Relaxed surfaces of MoGe10Te8CuSe4 (P3m1)

Miller indices refer to the conventional cell with roughly a = 8.1 Å, c = 10.4 Å. A slab's termination, or an adsorbate's site, needn't be the most stable one. Unless it was free, the lattice is the bulk crystal's, which may come from another functional.

A (10-11) slab (4 Cu, 40 Ge, 4 Mo, 16 Se and 32 Te atoms), relaxed in r2SCAN+rVV10 with the first 46 atoms held:
96
Lattice="8.1503 0 0 0 25.3988 0 0 0 23.7293" pbc="T T F"
Te 0 8.656 10.211
Te 4.075 21.355 10.211
Se 0 0.12 10.287
Se 4.075 0.08 10.277
Te 0 4.311 10.276
Se 0 12.779 10.277
Se 4.075 12.82 10.287
Te 4.075 17.01 10.276
Ge 1.988 2.368 10.358
Ge 6.163 2.368 10.358
Te 4.075 4.242 10.405
Te 4.075 8.68 10.367
Ge 2.087 15.067 10.358
Ge 6.063 15.067 10.358
Te 0 16.941 10.405
Te 0 21.379 10.367
Ge 1.992 6.775 10.541
Ge 6.159 6.775 10.541
Ge 2.083 19.474 10.541
Ge 6.067 19.474 10.541
Ge 2.039 11.101 10.572
Ge 6.112 11.101 10.572
Ge 2.037 23.801 10.572
Ge 6.114 23.801 10.572
Te 2.164 2.402 13.158
Te 5.987 2.402 13.158
Mo 4.075 4.501 13.233
Se 2.025 10.846 13.239
Se 6.126 10.846 13.239
Te 1.912 15.101 13.158
Te 6.239 15.101 13.158
Mo 0 17.2 13.233
Se 2.05 23.545 13.239
Se 6.1 23.545 13.239
Te 2.138 6.597 13.29
Te 6.012 6.597 13.29
Te 1.937 19.296 13.29
Te 6.213 19.296 13.29
Ge 4.075 0.359 13.363
Ge 0 4.858 13.408
Ge 0 13.058 13.363
Ge 4.075 17.557 13.408
Ge 0 9.127 13.497
Ge 4.075 9.141 13.504
Ge 0 21.84 13.504
Ge 4.075 21.827 13.497
Te 1.914 6.533 7.323
Te 6.236 6.533 7.323
Te 2.161 19.233 7.323
Te 5.989 19.233 7.323
Ge 0 4.574 7.545
Ge 4.075 17.273 7.545
Mo 0 8.577 7.569
Ge 4.075 9.01 7.594
Te 1.918 10.629 7.559
Te 6.233 10.629 7.559
Mo 4.075 21.277 7.569
Ge 0 21.709 7.594
Te 2.158 23.328 7.559
Te 5.993 23.328 7.559
Ge 0 0.468 7.729
Ge 4.075 0.487 7.747
Ge 0 13.187 7.747
Ge 4.075 13.167 7.729
Se 2.039 2.132 7.792
Se 6.112 2.132 7.792
Se 2.036 14.831 7.792
Se 6.114 14.831 7.792
Cu 4.075 6.281 8.786
Cu 0 18.981 8.786
Cu 0 2.066 14.543
Cu 4.075 14.766 14.543
Ge 2.072 11.107 15.855
Ge 6.078 11.107 15.855
Ge 2.003 23.806 15.855
Ge 6.147 23.806 15.855
Ge 2.088 2.706 16.035
Ge 6.063 2.706 16.035
Ge 2.059 7.089 16.038
Ge 6.092 7.089 16.038
Se 0 8.746 15.997
Ge 1.988 15.405 16.035
Ge 6.163 15.405 16.035
Ge 2.016 19.789 16.038
Ge 6.134 19.789 16.038
Se 4.075 21.446 15.997
Te 4.075 4.643 16.064
Se 4.075 8.723 16.1
Te 0 17.342 16.064
Se 0 21.422 16.1
Te 4.075 0.196 16.168
Te 0 12.895 16.168
Te 0 0.203 16.294
Te 0 4.545 16.27
Te 4.075 12.903 16.294
Te 4.075 17.244 16.27

A (0001) slab (2 Cu, 20 Ge, 2 Mo, 8 Se and 16 Te atoms), relaxed in r2SCAN+rVV10 with the first 24 atoms held:
48
Lattice="8.1503 0 0 -4.0752 7.0584 0 0 0 33.7862" pbc="T T F"
Te 1.937 1.118 12.435
Te 6.213 1.118 12.435
Te 4.075 4.822 12.435
Te 0 4.706 12.542
Ge 0 2.354 14.669
Ge 4.075 2.353 14.654
Ge -2.037 5.881 14.669
Ge 2.037 5.881 14.669
Se 0 0 15.9
Se 4.075 0.015 15.939
Se 2.05 3.522 15.939
Se 6.1 3.522 15.939
Ge 2.087 1.205 17.847
Ge 6.063 1.205 17.847
Ge 4.075 4.648 17.847
Te 0 2.207 19.431
Te 4.075 2.353 19.417
Te -2.164 5.955 19.431
Te 2.164 5.955 19.431
Cu 0 4.706 20.139
Mo 0 0 21.218
Ge 4.075 0.053 21.612
Ge 2.083 3.503 21.612
Ge 6.067 3.503 21.612
Ge 2.071 1.196 7.279
Ge 6.079 1.196 7.279
Ge 4.075 4.667 7.279
Te 0 2.187 8.823
Te 4.075 2.353 8.831
Te -2.181 5.965 8.823
Te 2.181 5.965 8.823
Cu 0 4.706 9.626
Mo 0 0 10.684
Ge 4.075 0.062 11.085
Ge 2.091 3.498 11.085
Ge 6.059 3.498 11.085
Te 1.935 1.117 22.959
Te 6.215 1.117 22.959
Te 4.075 4.824 22.959
Te 0 4.706 23.056
Ge 0 2.342 25.34
Ge 4.075 2.353 25.316
Ge -2.047 5.888 25.34
Ge 2.047 5.888 25.34
Se 0 0 26.542
Se 4.075 -0.001 26.526
Se -2.037 3.53 26.526
Se 2.037 3.53 26.526

A (20-21) slab (4 Cu, 40 Ge, 4 Mo, 16 Se and 32 Te atoms), relaxed in r2SCAN+rVV10 with the first 37 atoms held:
96
Lattice="8.1503 0 0 4.0752 22.2629 0 0 0 27.8257" pbc="T T F"
Se 4.075 2.329 11.611
Se 8.15 2.37 11.609
Se 6.126 13.495 11.63
Se 10.175 13.495 11.63
Cu 4.075 17.853 11.839
Ge 2.037 0.788 12.337
Ge 6.114 0.788 12.337
Ge 4.075 11.92 12.335
Ge 8.15 11.905 12.331
Te 8.15 20.596 12.634
Te 2.138 9.41 12.799
Te 6.012 9.41 12.799
Te 4.075 20.661 12.778
Mo 4.075 7.373 13.297
Ge 8.15 7.763 13.372
Ge 6.159 18.869 13.447
Ge 10.142 18.869 13.447
Te 2.164 5.328 13.777
Te 5.987 5.328 13.777
Te 8.15 16.422 13.842
Te 4.075 16.39 13.984
Ge 6.163 14.57 14.432
Ge 10.138 14.57 14.432
Ge 4.075 3.411 14.514
Se 2.05 1.244 14.977
Se 6.1 1.244 14.977
Se 4.075 12.341 14.958
Se 8.15 12.383 14.956
Cu 8.15 5.602 15.186
Ge 2.037 10.8 15.684
Ge 6.114 10.8 15.684
Ge 4.075 21.932 15.682
Ge 8.15 21.917 15.679
Te 4.075 8.346 15.981
Te 8.15 8.41 16.125
Te 6.012 19.422 16.146
Te 10.289 19.422 16.146
Te 8.151 18.953 7.232
Ge 6.346 16.93 7.756
Ge 9.96 16.933 7.758
Ge 8.15 5.202 7.863
Se 8.156 15.151 8.263
Se 1.884 3.647 8.421
Se 6.263 3.648 8.425
Se 4.078 14.704 8.575
Ge 8.15 1.949 9.037
Te 4.077 10.987 8.958
Ge 5.903 13.14 9.09
Ge 10.402 13.142 9.09
Ge 4.075 1.622 9.203
Te 8.152 10.714 9.3
Te 6.225 21.773 9.294
Te 10.074 21.77 9.287
Cu 4.077 8.635 9.698
Mo 8.151 19.786 9.895
Ge 4.073 20.26 10.017
Ge 1.748 8.91 10.132
Ge 6.407 8.913 10.132
Te 6.232 17.732 10.4
Te 10.068 17.732 10.402
Te 8.153 6.488 10.455
Te 4.079 6.326 10.672
Ge 8.148 15.727 10.893
Ge 1.973 4.534 10.973
Ge 6.189 4.528 10.973
Ge 8.15 17.701 16.373
Mo 4.077 17.324 16.72
Ge 5.974 6.449 16.868
Ge 2.177 6.46 16.865
Te 4.076 4.216 17.234
Te 6.011 15.335 17.229
Te 10.292 15.34 17.23
Te 8.149 4.027 17.269
Ge 1.916 2.11 17.93
Ge 6.24 2.11 17.93
Ge 4.076 13.035 17.972
Se 8.153 0.25 18.166
Se 2.16 11.253 18.188
Se 5.986 11.255 18.185
Cu 8.149 16.395 18.332
Se 8.147 22.181 18.294
Ge 4.075 9.64 18.583
Ge 6.356 20.393 18.779
Ge 9.953 20.404 18.774
Ge 8.155 8.767 18.925
Te 4.076 17.871 19.483
Te 1.949 6.948 19.573
Te 6.203 6.949 19.574
Mo 8.151 4.894 19.82
Te 8.158 18.509 19.759
Ge 4.082 4.506 20.02
Ge 5.896 15.837 19.977
Ge 10.412 15.83 19.981
Te 6.257 2.948 20.566
Te 1.899 2.951 20.563
Te 4.082 13.835 20.617

A (01-11) slab (4 Cu, 40 Ge, 4 Mo, 16 Se and 32 Te atoms), relaxed in r2SCAN+rVV10 with the first 40 atoms held:
96
Lattice="8.1503 0 0 0 25.3988 0 0 0 26.2815" pbc="T T F"
Ge 1.988 0.098 11.074
Ge 6.163 0.098 11.074
Te 4.075 6.288 11.075
Te 0 6.442 11.112
Ge 2.087 12.798 11.074
Ge 6.063 12.798 11.074
Te 0 18.988 11.075
Te 4.075 19.141 11.112
Ge 0 9.517 11.885
Ge 4.075 9.505 11.895
Ge 0 22.204 11.895
Ge 4.075 22.216 11.885
Te 2.164 2.698 12.112
Te 5.987 2.698 12.112
Te 1.912 15.398 12.112
Te 6.239 15.398 12.112
Cu 0 3.981 12.758
Cu 4.075 16.68 12.758
Ge 2.083 5.874 12.939
Ge 6.067 5.874 12.939
Ge 1.992 18.574 12.939
Ge 6.159 18.574 12.939
Se 4.075 11.873 13.124
Se 0 24.572 13.124
Se 0 11.849 13.158
Se 4.075 24.548 13.158
Ge 4.075 2.108 14.079
Ge 0 14.807 14.079
Te 1.937 8.347 14.154
Te 6.213 8.347 14.154
Te 2.138 21.046 14.154
Te 6.012 21.046 14.154
Ge 2.039 11.479 14.821
Ge 6.112 11.479 14.821
Ge 2.037 24.179 14.821
Ge 6.114 24.179 14.821
Te 4.075 4.688 15.115
Te 0 17.387 15.115
Te 0 4.781 15.228
Te 4.075 17.481 15.228
Se 4.075 7.673 7.451
Se 0 20.373 7.451
Te 2.172 4.129 8.167
Te 5.978 4.129 8.167
Te 1.903 16.829 8.167
Te 6.247 16.829 8.167
Ge 4.075 10.035 8.515
Ge 0 22.734 8.515
Ge 2.243 6.734 8.934
Ge 5.907 6.734 8.934
Ge 1.832 19.433 8.934
Ge 6.318 19.433 8.934
Te 0 0.741 9.253
Te 4.075 13.441 9.253
Te 4.075 0.776 9.351
Te 0 13.476 9.351
Ge 0 3.521 9.764
Ge 4.075 16.221 9.764
Mo 4.075 3.45 10.165
Mo 0 16.15 10.165
Se 2.146 9.974 10.252
Se 6.005 9.974 10.252
Se 1.929 22.674 10.252
Se 6.221 22.674 10.252
Ge 4.075 7.572 15.556
Ge 0 20.271 15.556
Se 1.969 1.167 16.147
Se 6.181 1.167 16.147
Mo 0 7.455 16.14
Se 2.106 13.866 16.147
Se 6.045 13.866 16.147
Mo 4.075 20.155 16.14
Ge 2.226 4.136 17.104
Ge 5.924 4.136 17.104
Te 0 10.111 17.09
Ge 1.849 16.835 17.104
Ge 6.301 16.835 17.104
Te 4.075 22.81 17.09
Te 4.075 10.541 17.17
Te 0 23.241 17.17
Ge 0 0.729 17.708
Ge 4.075 13.428 17.708
Ge 4.075 0.869 17.856
Cu 4.075 7.968 17.862
Ge 0 13.568 17.856
Cu 0 20.667 17.862
Te 1.84 6.802 18.238
Te 6.311 6.802 18.238
Te 2.236 19.501 18.238
Te 5.915 19.501 18.238
Se 4.075 3.156 18.734
Se 0 15.856 18.734
Ge 2.06 9.566 18.88
Ge 6.09 9.566 18.88
Ge 2.015 22.266 18.88
Ge 6.136 22.266 18.88
